Relaxed surfaces of SrLa5Ni2N6 (P4mm)

Miller indices refer to the conventional cell with roughly a = 5.3 Å, c = 8.8 Å. A slab's termination, or an adsorbate's site, needn't be the most stable one. Unless it was free, the lattice is the bulk crystal's, which may come from another functional.

A (100) slab (10 La, 12 N, 4 Ni and 2 Sr atoms, net moment 2.4 μB), relaxed in r2SCAN with the first 14 atoms held:
28
Lattice="5.3305 0 0 0 8.7164 0 0 0 23.6358" pbc="T T F"
N 0 1.796 10.485
La 2.665 1.809 10.485
N 2.665 4.323 10.485
La 0 4.357 10.485
N 0 6.865 10.485
La 2.665 6.908 10.485
Ni 0 8.711 10.485
Sr 0 1.814 13.151
N 2.665 1.796 13.151
La 2.665 4.357 13.151
N 0 4.547 13.151
La 0 6.915 13.151
N 2.665 6.865 13.151
Ni 2.665 8.711 13.151
Ni 2.665 0.031 7.809
Sr 0 1.91 7.839
La 2.665 4.379 7.868
N 2.665 1.833 7.972
N 0 4.58 8
La 0 6.906 7.962
N 2.665 6.901 8.023
La 2.665 1.847 15.637
N 2.665 4.36 15.616
La 0 4.352 15.737
La 2.665 6.845 15.672
N 0 6.882 15.683
N 0 1.825 15.76
Ni 0 0.003 15.866

A (001) slab (10 La, 12 N, 4 Ni and 2 Sr atoms, net moment 2.2 μB), relaxed in r2SCAN with the first 10 atoms held:
28
Lattice="5.3305 0 0 0 5.3305 0 0 0 30.5647" pbc="T T F"
Ni 2.665 0 12.209
Ni 0 2.665 12.209
Sr 0 0 14.028
N 2.665 0 14.01
N 0 2.665 14.01
La 2.665 2.665 14.023
N 2.665 2.665 16.536
La 2.665 0 16.571
La 0 2.665 16.571
N 0 0 16.761
La 2.665 0 7.975
La 0 2.665 7.975
N 2.665 2.665 8.145
N 0 0 8.154
N 2.665 0 10.31
N 0 2.665 10.31
La 0 0 10.49
La 2.665 2.665 10.477
La 0 0 19.132
N 2.665 0 19.061
N 0 2.665 19.061
La 2.665 2.665 19.12
Ni 2.665 0 20.922
Ni 0 2.665 20.922
N 2.665 0 22.703
N 0 2.665 22.703
La 2.665 2.665 22.811
Sr 0 0 22.868
